Relaxed surfaces of Al3Nb15Sn2 (P2/m)

Miller indices refer to the conventional cell with roughly a = 10.1 Å, b = 10.6 Å, c = 10.1 Å, beta = 90.0°. A slab's termination, or an adsorbate's site, needn't be the most stable one. Unless it was free, the lattice is the bulk crystal's, which may come from another functional.

A (100) slab (18 Al, 90 Nb and 12 Sn atoms), relaxed in r2SCAN with the first 72 atoms held:
120
Lattice="10.1997 0 0 0 10.361 0 0 0 35.0141" pbc="T T F"
Nb 3.282 1.287 11.643
Nb 3.282 9.074 11.643
Nb 3.226 3.889 11.697
Nb 3.226 6.472 11.697
Sn 0.697 0 12.249
Al 0.682 5.18 12.26
Sn 5.802 2.6 12.517
Sn 5.802 7.761 12.517
Nb 8.405 1.312 13.094
Nb 8.39 3.901 13.093
Nb 8.39 6.46 13.093
Nb 8.405 9.049 13.094
Nb 5.467 0 13.688
Nb 5.412 5.18 13.712
Nb 1.071 2.628 13.915
Nb 1.071 7.733 13.915
Nb 2.679 0 14.294
Al 2.663 5.18 14.271
Nb 3.755 2.59 14.604
Nb 3.755 7.771 14.604
Al 0 0 14.948
Nb 0 5.18 14.948
Nb 6.445 2.59 15.291
Nb 6.445 7.771 15.291
Nb 7.521 0 15.602
Al 7.537 5.18 15.624
Nb 9.129 2.628 15.98
Nb 9.129 7.733 15.98
Nb 4.732 0 16.207
Nb 4.788 5.18 16.183
Nb 1.794 1.312 16.802
Nb 1.809 3.901 16.802
Nb 1.809 6.46 16.802
Nb 1.794 9.049 16.802
Sn 4.397 2.6 17.378
Sn 4.397 7.761 17.378
Sn 9.502 0 17.646
Al 9.518 5.18 17.636
Nb 6.974 3.889 18.199
Nb 6.974 6.472 18.199
Nb 6.917 1.287 18.253
Nb 6.917 9.074 18.253
Nb 9.868 2.643 18.805
Nb 9.868 7.718 18.805
Nb 3.993 0 18.994
Nb 4.026 5.18 19.018
Al 2.365 2.597 19.442
Al 2.365 7.764 19.442
Nb 1.293 0 19.701
Nb 1.262 5.18 19.775
Nb 5.078 2.598 20.071
Nb 5.078 7.763 20.071
Nb 8.863 0 20.44
Nb 8.894 5.18 20.366
Al 7.791 2.597 20.699
Al 7.791 7.764 20.699
Nb 6.163 0 21.147
Nb 6.13 5.18 21.123
Nb 0.288 2.643 21.337
Nb 0.288 7.718 21.337
Nb 3.239 1.287 21.889
Nb 3.182 3.889 21.942
Nb 3.182 6.472 21.942
Nb 3.239 9.074 21.889
Sn 0.653 0 22.495
Al 0.638 5.18 22.506
Sn 5.759 2.6 22.763
Sn 5.759 7.761 22.763
Nb 8.361 1.312 23.339
Nb 8.346 3.901 23.339
Nb 8.346 6.46 23.339
Nb 8.361 9.049 23.339
Sn 9.659 0 7.258
Al 9.543 5.18 7.507
Nb 7.197 1.296 8.175
Nb 7.129 3.909 8.208
Nb 7.129 6.452 8.208
Nb 7.197 9.065 8.175
Nb 9.79 2.61 8.563
Nb 9.79 7.751 8.563
Nb 4.31 0 8.972
Nb 4.221 5.18 9.05
Al 2.428 2.606 9.124
Al 2.428 7.755 9.124
Nb 1.406 0 9.433
Nb 1.344 5.18 9.55
Nb 5.101 2.571 9.689
Nb 5.101 7.79 9.689
Nb 8.983 0 10.143
Nb 8.979 5.18 10.201
Al 7.858 2.591 10.545
Al 7.858 7.77 10.545
Nb 6.229 0 10.877
Nb 6.16 5.18 10.902
Nb 0.396 2.638 11.096
Nb 0.396 7.723 11.096
Nb 5.457 0 23.997
Nb 5.375 5.18 23.974
Nb 0.996 2.648 24.097
Nb 0.996 7.713 24.097
Al 2.601 5.18 24.431
Nb 2.657 0 24.541
Nb 3.765 2.637 24.84
Nb 3.765 7.724 24.84
Al 10.111 0 25.246
Nb 10.124 5.18 25.27
Nb 6.402 2.545 25.565
Nb 6.402 7.816 25.565
Al 7.46 5.18 25.882
Nb 7.474 0 25.975
Nb 9.151 2.665 25.962
Nb 9.151 7.696 25.962
Nb 4.548 5.18 26.434
Nb 4.615 0 26.571
Nb 1.824 1.371 26.799
Nb 1.888 3.818 26.806
Nb 1.888 6.543 26.806
Nb 1.824 8.99 26.799
Sn 4.374 2.591 27.746
Sn 4.374 7.77 27.746

A (100) slab (18 Al, 90 Nb and 12 Sn atoms), relaxed in r2SCAN with the first 72 atoms held:
120
Lattice="10.1997 0 0 0 10.361 0 0 0 35.2712" pbc="T T F"
Nb 3.282 1.287 11.9
Nb 3.282 9.074 11.9
Nb 3.226 3.889 11.954
Nb 3.226 6.472 11.954
Sn 0.697 0 12.506
Al 0.682 5.18 12.517
Sn 5.802 2.6 12.774
Sn 5.802 7.761 12.774
Nb 8.405 1.312 13.351
Nb 8.39 3.901 13.35
Nb 8.39 6.46 13.35
Nb 8.405 9.049 13.351
Nb 5.467 0 13.946
Nb 5.412 5.18 13.969
Nb 1.071 2.628 14.172
Nb 1.071 7.733 14.172
Al 2.663 5.18 14.528
Nb 2.679 0 14.551
Nb 3.755 2.59 14.861
Nb 3.755 7.771 14.861
Al 0 0 15.205
Nb 0 5.18 15.205
Nb 6.445 2.59 15.549
Nb 6.445 7.771 15.549
Nb 7.521 0 15.859
Al 7.537 5.18 15.881
Nb 9.129 2.628 16.237
Nb 9.129 7.733 16.237
Nb 4.788 5.18 16.441
Nb 4.732 0 16.464
Nb 1.794 1.312 17.059
Nb 1.809 3.901 17.059
Nb 1.809 6.46 17.059
Nb 1.794 9.049 17.059
Sn 4.397 2.6 17.636
Sn 4.397 7.761 17.636
Sn 9.502 0 17.904
Al 9.518 5.18 17.893
Nb 6.917 1.287 18.51
Nb 6.974 3.889 18.456
Nb 6.974 6.472 18.456
Nb 6.917 9.074 18.51
Nb 9.868 2.643 19.062
Nb 9.868 7.718 19.062
Nb 3.993 0 19.251
Nb 4.026 5.18 19.275
Al 2.365 2.597 19.699
Al 2.365 7.764 19.699
Nb 1.293 0 19.958
Nb 1.262 5.18 20.032
Nb 5.078 2.598 20.328
Nb 5.078 7.763 20.328
Nb 8.894 5.18 20.623
Nb 8.863 0 20.697
Al 7.791 2.597 20.956
Al 7.791 7.764 20.956
Nb 6.163 0 21.404
Nb 6.13 5.18 21.38
Nb 0.288 2.643 21.594
Nb 0.288 7.718 21.594
Nb 3.239 1.287 22.146
Nb 3.239 9.074 22.146
Nb 3.182 3.889 22.2
Nb 3.182 6.472 22.2
Sn 0.653 0 22.752
Al 0.638 5.18 22.763
Sn 5.759 2.6 23.02
Sn 5.759 7.761 23.02
Nb 8.361 1.312 23.596
Nb 8.346 3.901 23.596
Nb 8.346 6.46 23.596
Nb 8.361 9.049 23.596
Sn 4.588 7.743 7.275
Sn 9.546 10.33 7.544
Al 9.456 5.179 7.784
Nb 7.014 9.071 8.426
Nb 7.107 1.289 8.45
Nb 7.033 3.889 8.465
Nb 7.016 6.44 8.469
Nb 9.74 2.599 8.832
Nb 9.783 7.738 8.814
Nb 4.093 5.243 9.12
Nb 4.156 10.258 9.064
Al 2.418 2.607 9.375
Al 2.443 7.765 9.367
Nb 1.37 0.003 9.694
Nb 1.322 5.186 9.818
Nb 5.086 2.579 9.983
Nb 5.117 7.76 10.093
Nb 8.944 0.014 10.417
Nb 8.951 5.169 10.459
Al 7.827 2.594 10.803
Al 7.862 7.776 10.786
Nb 6.205 0.02 11.145
Nb 6.15 5.163 11.169
Nb 0.374 7.724 11.335
Nb 0.363 2.637 11.354
Nb 5.469 0 24.262
Nb 1.005 2.64 24.347
Nb 5.378 5.168 24.259
Nb 1.011 7.711 24.338
Al 2.611 5.196 24.689
Nb 2.672 10.349 24.781
Nb 3.778 2.653 25.091
Nb 3.843 7.711 25.244
Nb 10.142 5.173 25.528
Al 10.122 10.345 25.5
Nb 6.502 7.823 25.748
Nb 6.421 2.545 25.809
Nb 9.182 2.638 26.214
Al 7.485 5.17 26.155
Nb 7.511 0.013 26.269
Nb 9.159 7.716 26.266
Nb 4.547 5.239 26.684
Nb 4.66 10.269 26.763
Nb 1.853 1.359 27.012
Nb 1.762 6.544 26.998
Nb 1.841 8.933 27.006
Nb 1.961 3.788 27.062
Sn 4.425 2.547 27.982

A (010) slab (9 Al, 45 Nb and 6 Sn atoms), relaxed in r2SCAN with the first 30 atoms held:
60
Lattice="10.1997 0 0 0.0438 10.2456 0 0 0 23.8636" pbc="T T F"
Nb 0 0 9.981
Al 2.663 0.677 9.981
Nb 5.412 1.236 9.981
Al 0.682 2.688 9.981
Nb 6.174 4.07 9.981
Nb 8.938 4.827 9.981
Nb 1.306 5.418 9.981
Nb 4.07 6.175 9.981
Al 9.562 7.558 9.981
Nb 4.832 9.01 9.981
Al 7.581 9.569 9.981
Nb 8.39 1.855 11.261
Nb 3.226 3.251 11.272
Nb 7.017 6.995 11.272
Nb 1.853 8.391 11.261
Nb 1.071 1.033 12.533
Nb 0.332 3.857 12.518
Nb 9.911 6.389 12.518
Nb 9.173 9.213 12.533
Nb 3.755 0.344 12.571
Sn 5.802 2.431 12.561
Al 7.834 4.494 12.565
Nb 5.122 5.123 12.563
Al 2.409 5.751 12.565
Sn 4.441 7.815 12.561
Nb 6.488 9.902 12.571
Nb 8.405 1.854 13.849
Nb 1.838 8.391 13.849
Nb 3.282 3.305 13.874
Nb 6.961 6.941 13.874
Sn 5.828 2.409 7.252
Sn 4.416 7.837 7.252
Nb 0.363 3.864 7.528
Al 7.834 4.443 7.476
Al 2.409 5.803 7.476
Nb 9.88 6.382 7.528
Nb 3.782 0.351 7.552
Nb 6.461 9.895 7.552
Nb 1.122 1.138 7.678
Nb 5.122 5.123 7.688
Nb 9.122 9.107 7.678
Nb 8.473 1.8 8.535
Nb 3.164 3.202 8.549
Nb 7.079 7.044 8.549
Nb 1.77 8.446 8.535
Nb 6.225 4.068 15.039
Nb 8.868 4.725 15.049
Nb 1.376 5.521 15.049
Nb 4.019 6.178 15.039
Al 0 0 15.095
Nb 2.741 0.609 15.221
Nb 5.468 1.35 15.185
Nb 4.775 8.896 15.185
Nb 7.502 9.636 15.221
Sn 0.729 2.717 15.392
Sn 9.514 7.528 15.392
Nb 7.965 2.079 16.305
Nb 3.727 3.535 16.269
Nb 6.516 6.711 16.269
Nb 2.279 8.167 16.305

A (001) slab (18 Al, 90 Nb and 12 Sn atoms), relaxed in r2SCAN with the first 70 atoms held:
120
Lattice="10.2457 0 0 0 10.361 0 0 0 34.9228" pbc="T T F"
Nb 8.399 1.312 11.777
Nb 8.399 3.901 11.762
Nb 8.399 6.46 11.762
Nb 8.399 9.049 11.777
Nb 5.498 0 12.266
Nb 5.424 5.18 12.297
Nb 1.037 2.628 12.513
Nb 1.037 7.733 12.513
Sn 2.702 0 12.894
Al 2.691 5.18 12.91
Nb 3.858 2.643 13.264
Nb 3.858 7.718 13.264
Al 0 0 13.58
Nb 0 5.18 13.58
Nb 6.388 2.643 13.895
Nb 6.388 7.718 13.895
Al 7.555 5.18 14.25
Sn 7.544 0 14.265
Nb 9.209 2.628 14.646
Nb 9.209 7.733 14.646
Nb 4.748 0 14.893
Nb 4.822 5.18 14.862
Nb 1.846 1.312 15.382
Nb 1.847 3.901 15.397
Nb 1.847 6.46 15.397
Nb 1.846 9.049 15.382
Al 4.484 2.597 15.964
Al 4.484 7.764 15.964
Al 9.558 5.18 16.24
Nb 9.58 0 16.255
Nb 6.927 1.287 16.848
Nb 6.981 3.889 16.792
Nb 6.981 6.472 16.792
Nb 6.927 9.074 16.848
Nb 9.886 2.59 17.333
Nb 9.886 7.771 17.333
Nb 4.029 0 17.59
Nb 4.053 5.18 17.623
Sn 2.412 2.6 17.987
Sn 2.412 7.761 17.987
Nb 1.239 0 18.317
Nb 1.215 5.18 18.373
Nb 5.101 2.598 18.679
Nb 5.101 7.763 18.679
Nb 8.963 0 19.041
Nb 8.987 5.18 18.986
Sn 7.79 2.6 19.372
Sn 7.79 7.761 19.372
Nb 6.149 5.18 19.736
Nb 6.173 0 19.769
Nb 0.316 2.59 20.025
Nb 0.316 7.771 20.025
Nb 3.275 1.287 20.511
Nb 3.275 9.074 20.511
Nb 3.221 3.889 20.567
Nb 3.221 6.472 20.567
Nb 0.622 0 21.103
Al 0.644 5.18 21.119
Al 5.718 2.597 21.395
Al 5.718 7.764 21.395
Nb 8.356 1.312 21.977
Nb 8.355 3.901 21.962
Nb 8.355 6.46 21.962
Nb 8.356 9.049 21.977
Nb 5.454 0 22.466
Nb 5.38 5.18 22.497
Nb 0.993 2.628 22.713
Nb 0.993 7.733 22.713
Sn 2.658 0 23.093
Al 2.647 5.18 23.109
Sn 2.41 2.629 7.649
Sn 2.41 7.732 7.649
Nb 3.806 0 7.781
Nb 4.047 5.18 7.955
Nb 1.325 0 8.292
Nb 5.151 2.542 8.4
Nb 1.205 5.18 8.38
Nb 5.151 7.819 8.4
Nb 9.031 0 9.049
Sn 7.85 2.591 9.043
Nb 9.068 5.18 9.001
Sn 7.85 7.77 9.043
Nb 6.092 5.18 9.622
Nb 6.199 0 9.677
Nb 0.369 2.637 9.686
Nb 0.369 7.724 9.686
Nb 3.328 1.305 10.299
Nb 3.328 9.056 10.299
Nb 3.234 3.872 10.356
Nb 3.234 6.489 10.356
Nb 0.658 0 10.922
Al 0.683 5.18 11
Al 5.755 2.6 11.157
Al 5.755 7.761 11.157
Nb 3.757 2.648 23.447
Nb 3.757 7.713 23.447
Al 10.187 0 23.818
Nb 10.211 5.18 23.783
Nb 6.276 2.639 24.125
Nb 6.276 7.722 24.125
Al 7.509 5.18 24.375
Sn 7.534 0 24.452
Nb 9.108 2.632 24.752
Nb 9.108 7.729 24.752
Nb 4.733 5.18 25.123
Nb 4.7 0 25.191
Nb 1.764 3.808 25.549
Nb 1.764 6.553 25.549
Nb 1.762 1.361 25.568
Nb 1.762 9 25.568
Al 4.335 2.593 26.246
Al 4.335 7.768 26.246
Al 9.507 5.18 26.464
Nb 9.556 0 26.62
Nb 6.98 3.771 26.718
Nb 6.98 6.59 26.718
Nb 6.87 1.392 26.859
Nb 6.87 8.969 26.859
Nb 9.656 2.458 27.285
Nb 9.656 7.903 27.285

A (10-1) slab (18 Al, 90 Nb and 12 Sn atoms), relaxed in r2SCAN with the first 44 atoms held:
120
Lattice="10.361 0 0 0 14.4262 0 0 0 27.8869" pbc="T T F"
Nb 2.628 7.16 11.735
Nb 7.733 7.16 11.735
Al 2.597 12.038 11.738
Al 7.764 12.038 11.738
Sn 2.6 2.359 11.81
Sn 7.761 2.359 11.81
Nb 0 1.496 13.235
Nb 5.18 1.455 13.228
Nb 3.901 4.59 13.243
Nb 6.46 4.59 13.243
Al 0 7.18 13.222
Nb 5.18 7.18 13.222
Nb 1.312 9.761 13.191
Nb 3.901 9.771 13.202
Nb 6.46 9.771 13.202
Nb 9.049 9.761 13.191
Nb 0 12.865 13.209
Nb 5.18 12.906 13.216
Nb 2.598 14.394 13.222
Nb 7.763 14.394 13.222
Nb 1.312 4.6 13.253
Nb 9.049 4.6 13.253
Sn 2.6 12.002 14.634
Sn 7.761 12.002 14.634
Al 2.597 2.323 14.706
Al 7.764 2.323 14.706
Nb 2.628 7.201 14.71
Nb 7.733 7.201 14.71
Sn 0 5.755 15.617
Al 5.18 5.751 15.598
Nb 0 8.602 15.585
Al 5.18 8.575 15.59
Nb 0 2.895 15.65
Nb 5.18 2.864 15.724
Nb 0 11.406 15.697
Nb 5.18 11.429 15.753
Nb 1.287 14.397 15.808
Nb 9.074 14.397 15.808
Nb 3.889 14.399 15.886
Nb 6.472 14.399 15.886
Nb 2.59 9.58 16.131
Nb 7.771 9.58 16.131
Nb 2.643 4.675 16.173
Nb 7.718 4.675 16.173
Sn 2.616 4.942 7.33
Sn 7.745 4.942 7.33
Al 2.577 9.443 7.563
Al 7.784 9.443 7.563
Nb 2.663 14.378 7.899
Nb 7.698 14.378 7.899
Sn 0 12.999 8.08
Nb 0 1.468 8.319
Al 5.18 1.359 8.36
Nb 0 4.361 8.368
Nb 0 10.105 8.404
Al 5.18 13.007 8.358
Nb 5.18 4.36 8.529
Nb 5.18 10.036 8.55
Nb 1.335 7.216 8.692
Nb 9.026 7.216 8.692
Nb 3.855 7.206 8.8
Nb 6.505 7.206 8.8
Nb 2.593 2.411 8.883
Nb 7.768 2.411 8.883
Nb 2.613 11.947 8.932
Nb 7.748 11.947 8.932
Nb 2.621 4.765 10.29
Nb 7.74 4.765 10.29
Nb 2.664 9.698 10.277
Nb 7.697 9.698 10.277
Nb 1.272 14.383 10.568
Nb 3.883 14.385 10.567
Nb 6.478 14.385 10.567
Nb 9.089 14.383 10.568
Nb 0 2.938 10.683
Nb 5.18 2.94 10.687
Nb 0 11.503 10.719
Nb 5.18 11.491 10.742
Nb 0 5.747 10.846
Sn 0 8.633 10.841
Al 5.18 5.768 10.903
Al 5.18 8.614 10.893
Nb 2.638 2.425 17.524
Nb 7.723 2.425 17.524
Nb 2.635 11.951 17.56
Nb 7.726 11.951 17.56
Nb 3.88 7.11 17.811
Nb 6.481 7.11 17.811
Nb 5.18 4.204 17.932
Nb 1.292 7.118 17.907
Nb 9.069 7.118 17.907
Nb 0 4.193 17.991
Nb 0 10.111 18.024
Nb 5.18 10.231 18
Sn 0 1.345 18.069
Al 5.18 1.326 18.069
Al 5.18 13.088 18.063
Nb 0 12.989 18.154
Al 2.59 4.823 18.975
Al 7.771 4.823 18.975
Nb 2.713 14.422 19.058
Nb 7.648 14.422 19.058
Sn 2.602 9.461 19.228
Sn 7.759 9.461 19.228
Nb 5.18 8.221 20.109
Nb 3.959 2.639 20.191
Nb 6.402 2.639 20.191
Nb 0 5.508 20.238
Nb 5.18 5.632 20.221
Nb 0 8.385 20.16
Nb 3.888 11.934 20.203
Nb 6.473 11.934 20.203
Nb 1.321 11.995 20.244
Nb 9.04 11.995 20.244
Nb 1.23 2.685 20.328
Nb 9.131 2.685 20.328
Nb 5.18 0.037 20.555
Al 0 0.095 20.6
Nb 2.537 6.942 20.644
Nb 7.824 6.942 20.644

A (101) slab (18 Al, 90 Nb and 12 Sn atoms), relaxed in r2SCAN with the first 44 atoms held:
120
Lattice="10.361 0 0 0 14.488 0 0 0 27.8285" pbc="T T F"
Nb 5.18 4.7 11.677
Nb 0 4.756 11.654
Nb 0 9.659 11.692
Nb 5.18 9.733 11.723
Nb 3.901 14.456 12.04
Nb 6.46 14.456 12.04
Nb 2.643 11.526 12.138
Nb 7.718 11.526 12.138
Nb 1.312 14.446 12.05
Nb 9.049 14.446 12.05
Nb 2.59 2.898 12.218
Nb 7.771 2.898 12.218
Sn 2.6 5.821 12.246
Sn 7.761 5.821 12.246
Al 2.597 8.718 12.268
Al 7.764 8.718 12.268
Nb 0 7.25 13.102
Nb 5.18 7.244 13.142
Nb 0 2.356 13.198
Al 5.18 2.361 13.226
Sn 0 12.087 13.215
Al 5.18 12.105 13.212
Al 0 0 14.63
Nb 5.18 0 14.63
Nb 2.628 1.487 14.603
Nb 7.733 1.487 14.603
Nb 3.889 4.58 14.647
Nb 6.472 4.58 14.647
Nb 1.287 4.658 14.646
Nb 9.074 4.658 14.646
Nb 2.598 7.244 14.63
Nb 7.763 7.244 14.63
Nb 1.287 9.83 14.615
Nb 9.074 9.83 14.615
Nb 3.889 9.908 14.613
Nb 6.472 9.908 14.613
Nb 2.628 13.001 14.658
Nb 7.733 13.001 14.658
Sn 0 2.401 16.045
Al 5.18 2.383 16.049
Al 5.18 12.127 16.035
Nb 5.18 7.244 16.118
Nb 0 12.132 16.062
Nb 0 7.238 16.159
Al 0 7.179 7.313
Nb 5.18 7.288 7.303
Nb 2.653 14.471 7.282
Nb 7.708 14.471 7.282
Nb 1.368 2.544 7.531
Nb 8.993 2.544 7.531
Nb 3.822 2.685 7.645
Nb 6.539 2.685 7.645
Nb 1.399 11.982 7.614
Nb 8.962 11.982 7.614
Nb 2.604 5.818 7.688
Nb 7.757 5.818 7.688
Nb 2.753 8.681 7.67
Nb 7.608 8.681 7.67
Nb 3.805 11.833 7.668
Nb 6.556 11.833 7.668
Nb 0 4.834 8.634
Sn 0 9.594 8.656
Al 5.18 4.937 8.825
Nb 0 14.449 8.839
Al 5.18 9.572 8.859
Nb 5.18 14.458 8.852
Sn 2.588 1.311 9.813
Sn 7.773 1.311 9.813
Nb 2.588 4.267 9.814
Nb 7.773 4.267 9.814
Al 2.603 13.054 9.823
Al 7.758 13.054 9.823
Nb 2.628 10.223 9.879
Nb 7.733 10.223 9.879
Nb 1.293 7.238 9.969
Nb 9.068 7.238 9.969
Nb 3.898 7.264 9.983
Nb 6.463 7.264 9.983
Nb 0 12.04 10.342
Nb 0 2.462 10.36
Nb 5.18 2.5 10.358
Nb 5.18 12.019 10.354
Al 2.596 5.758 16.962
Al 7.765 5.758 16.962
Sn 2.601 8.691 17.006
Sn 7.76 8.691 17.006
Nb 2.634 2.972 17.082
Nb 7.727 2.972 17.082
Nb 2.602 11.619 17.105
Nb 7.759 11.619 17.105
Nb 1.32 0.024 17.267
Nb 3.901 0.014 17.278
Nb 6.46 0.014 17.278
Nb 9.041 0.024 17.267
Nb 5.18 4.753 17.523
Nb 0 4.82 17.576
Nb 0 9.754 17.624
Nb 5.18 9.826 17.554
Nb 0 2.466 18.913
Nb 5.18 2.5 18.87
Nb 5.18 12.024 18.894
Nb 0 12.114 18.866
Nb 1.244 7.178 19.122
Nb 3.952 7.188 19.135
Nb 6.409 7.188 19.135
Nb 9.117 7.178 19.122
Nb 2.628 4.396 19.346
Nb 7.733 4.396 19.346
Nb 2.518 10.162 19.428
Nb 7.843 10.162 19.428
Al 2.605 1.503 19.454
Al 7.756 1.503 19.454
Sn 2.59 13.122 19.754
Sn 7.771 13.122 19.754
Nb 0 0.11 19.934
Nb 5.18 0.075 19.913
Al 5.18 4.97 20.288
Al 5.18 9.475 20.264
Nb 0 9.597 20.293
Sn 0 4.945 20.52

A (110) slab (18 Al, 90 Nb and 12 Sn atoms), relaxed in r2SCAN with the first 50 atoms held:
120
Lattice="10.1997 0 0 0.0438 14.5713 0 0 0 29.2706" pbc="T T F"
Nb 1.306 7.493 11.701
Sn 4.441 11.013 11.811
Al 0 0 11.911
Sn 5.802 3.558 12.011
Nb 8.938 7.078 12.121
Nb 3.226 5.051 12.334
Nb 1.838 12.334 12.307
Nb 7.565 14.111 12.376
Nb 6.174 6.546 12.659
Nb 9.911 9.98 12.795
Nb 4.776 13.686 12.807
Nb 1.071 2.595 13.025
Nb 8.39 4.077 13.335
Al 2.409 9.565 13.281
Nb 6.961 11.333 13.356
Nb 3.755 2.083 13.488
Al 0.682 5.574 13.643
Nb 5.122 9.122 13.727
Sn 9.546 12.674 13.83
Nb 6.445 1.6 13.976
Nb 3.226 6.888 14.15
Al 7.834 8.681 14.175
Nb 1.838 14.201 14.152
Nb 9.129 1.143 14.493
Nb 0.332 8.2 14.595
Nb 5.412 4.552 14.675
Nb 4.037 11.726 14.788
Al 2.663 4.159 15.073
Nb 8.39 5.898 15.135
Nb 6.961 13.163 15.166
Nb 1.337 11.229 15.291
Sn 4.397 0.14 15.468
Nb 10.2 3.684 15.554
Sn 5.802 7.228 15.64
Nb 8.907 10.709 15.817
Nb 3.282 8.776 15.942
Nb 1.809 1.47 15.972
Al 7.537 3.208 16.035
Nb 6.207 10.212 16.319
Nb 4.788 2.815 16.432
Nb 9.911 13.739 16.512
Nb 1.071 6.224 16.614
Al 2.409 13.257 16.933
Nb 6.974 0.479 16.957
Nb 8.405 7.738 16.955
Nb 3.755 5.767 17.131
Sn 0.697 9.265 17.277
Nb 5.122 12.817 17.381
Al 9.518 1.794 17.465
Nb 6.445 5.284 17.62
Nb 5.453 11.975 7.831
Sn 4.541 7.3 7.938
Al 2.684 11.314 7.939
Nb 3.892 4.307 7.993
Sn 6.059 0.188 8.059
Nb 1.281 4.084 8.139
Nb 7.145 5.478 8.058
Nb 0.049 10.825 8.215
Nb 8.591 12.814 8.153
Nb 3.51 1.375 8.718
Nb 8.92 3.413 8.708
Nb 1.913 8.645 8.734
Al 7.521 10.349 8.845
Nb 6.204 2.97 9.162
Nb 9.766 6.272 9.202
Nb 4.775 9.889 9.211
Nb 1.055 13.258 9.411
Nb 8.433 0.2 9.708
Sn 0.745 1.724 9.714
Al 2.404 5.965 9.721
Nb 7.034 7.558 9.677
Nb 3.856 13.034 9.765
Nb 5.113 5.467 10.087
Al 9.564 8.971 10.182
Nb 6.488 12.544 10.303
Nb 3.206 3.219 10.478
Nb 1.808 10.413 10.491
Al 7.827 5.006 10.667
Nb 9.199 11.85 10.848
Nb 5.496 0.898 10.937
Nb 0.342 4.508 11.019
Nb 4.03 8.037 11.133
Nb 2.66 0.434 11.419
Nb 8.433 2.224 11.429
Nb 7 9.459 11.483
Nb 1.787 3.343 17.796
Nb 3.303 10.62 17.811
Al 7.83 12.388 17.83
Nb 9.12 4.762 18.135
Nb 5.456 8.301 18.312
Nb 0.338 11.93 18.327
Nb 4.037 0.92 18.38
Nb 2.667 7.852 18.664
Nb 6.954 2.342 18.789
Nb 8.389 9.669 18.835
Nb 1.295 0.351 18.918
Al 10.182 7.302 19.121
Sn 4.425 3.817 19.152
Sn 5.873 11.073 19.538
Nb 3.344 12.621 19.532
Nb 8.995 14.411 19.463
Nb 1.84 5.235 19.622
Nb 7.504 6.893 19.706
Nb 6.163 14.069 19.889
Nb 9.818 2.839 20.045
Nb 1.028 9.943 20.113
Nb 4.594 6.489 20.232
Al 2.343 2.402 20.463
Nb 7.072 4.155 20.57
Nb 8.641 11.646 20.567
Nb 3.838 9.352 20.69
Al 0.968 12.776 20.902
Nb 5.097 1.85 21.087
Nb 6.24 8.727 21.134
Nb 1.833 7.33 21.248
Nb 3.442 14.512 21.161
Sn 9.6 5.566 21.296
Nb 9.128 8.68 21.286
Al 7.743 1.422 21.373
Nb 0.337 0.781 21.51

A (11-1) slab (18 Al, 90 Nb and 12 Sn atoms), relaxed in r2SCAN with the first 49 atoms held:
120
Lattice="14.4262 0 0 7.1805 12.6422 0 0 0 27.1685" pbc="T T F"
Nb 5.759 2.797 11.33
Nb 2.954 2.733 11.422
Sn 8.606 2.778 11.357
Nb 11.466 2.76 11.384
Nb 19.101 12.167 11.397
Nb 9.58 12.186 11.463
Nb 9.771 7.336 11.646
Nb 4.59 7.359 11.612
Sn 16.785 5.473 12.041
Al 12.038 5.428 12.098
Nb 7.16 5.452 12.119
Nb 14.39 3.723 12.251
Nb 7.18 8.396 12.362
Nb 12.906 8.393 12.367
Nb 15.882 8.4 12.357
Nb 7.217 0.427 12.474
Nb 7.201 11.34 12.605
Al 16.749 11.364 12.626
Sn 12.002 11.32 12.684
Nb 9.771 9.434 13.112
Nb 19.016 9.457 13.079
Nb 4.226 1.418 13.303
Nb 10.14 1.391 13.341
Nb 4.781 4.606 13.262
Nb 9.686 4.626 13.327
Nb 1.421 1.354 13.394
Sn 13 1.372 13.368
Nb 14.388 5.811 13.805
Nb 14.394 10.513 13.842
Nb 7.217 2.537 13.948
Al 5.786 7.04 14.302
Al 8.61 7.035 14.31
Nb 2.4 3.789 14.43
Nb 11.921 3.857 14.427
Nb 17.358 6.946 14.436
Nb 11.497 6.963 14.413
Nb 9.761 11.549 14.604
Nb 19.027 11.584 14.553
Nb 7.16 9.636 15.044
Sn 16.785 9.702 14.998
Al 12.038 9.664 15.059
Al 0 0 15.331
Nb 8.742 0.007 15.32
Nb 14.388 7.929 15.286
Nb 12.865 12.635 15.341
Nb 7.218 4.714 15.375
Al 9.569 2.979 15.602
Nb 14.447 3.006 15.617
Sn 4.822 2.94 15.663
Nb 16.965 8.911 7.748
Nb 7.213 9.674 8.136
Nb 14.558 6.114 8.286
Nb 9.532 8.367 8.538
Nb 18.783 10.951 8.538
Al 15.781 11.244 8.484
Al 13.062 11.206 8.599
Nb 4.79 7.978 8.688
Nb 9.907 11.083 8.652
Sn 2.176 1.323 8.88
Nb 4.744 2.774 8.859
Nb 9.875 2.881 8.862
Al 12.167 1.238 9.128
Al 7.205 4.289 9.247
Nb 7.202 1.146 9.317
Sn 11.986 7.018 9.401
Nb 14.527 8.736 9.383
Nb 7.171 11.97 9.448
Nb 12.791 4.16 9.551
Nb 15.919 4.198 9.588
Al 16.799 7.023 9.699
Nb 7.19 7.267 9.839
Nb 4.593 5.113 10.118
Nb 9.851 5.082 10.137
Nb 9.685 0.328 10.299
Nb 4.725 0.38 10.255
Nb 11.369 9.751 10.288
Nb 17.37 9.754 10.364
Al 5.781 9.763 10.52
Al 8.555 9.78 10.58
Nb 14.383 1.579 10.777
Nb 14.359 6.261 10.899
Nb 14.44 10.803 10.994
Nb 2.551 1.127 16.148
Nb 11.793 1.132 16.069
Nb 10.2 5.677 16.199
Nb 9.638 8.851 16.249
Al 13.056 5.603 16.321
Al 15.743 5.588 16.316
Nb 4.178 5.707 16.274
Nb 19.256 8.84 16.263
Nb 14.431 10.155 16.756
Nb 7.227 2.154 16.911
Nb 7.202 6.871 16.856
Nb 11.498 11.218 17.29
Nb 17.356 11.308 17.328
Nb 11.936 8.042 17.353
Nb 16.854 8.035 17.374
Nb 20.227 11.339 17.38
Nb 2.574 3.402 17.536
Nb 11.834 3.353 17.489
Sn 8.647 11.39 17.49
Nb 14.413 1.407 17.847
Al 4.772 1.369 17.995
Nb 5.678 4.299 18.114
Nb 8.806 4.36 18.07
Nb 14.354 12.316 18.051
Sn 9.624 1.42 18.22
Nb 14.413 7.154 18.318
Nb 7.226 8.895 18.308
Nb 14.356 4.262 18.411
Al 9.492 7.088 18.482
Nb 11.873 5.641 18.789
Nb 16.805 5.56 18.831
Sn 4.853 7.129 18.81
Nb 12.285 0.795 18.897
Nb 10.267 9.594 19.003
Nb 15.943 9.791 19.119
Nb 18.775 9.991 19.054
Sn 13.084 9.859 19.411
Nb 7.306 5.962 19.527
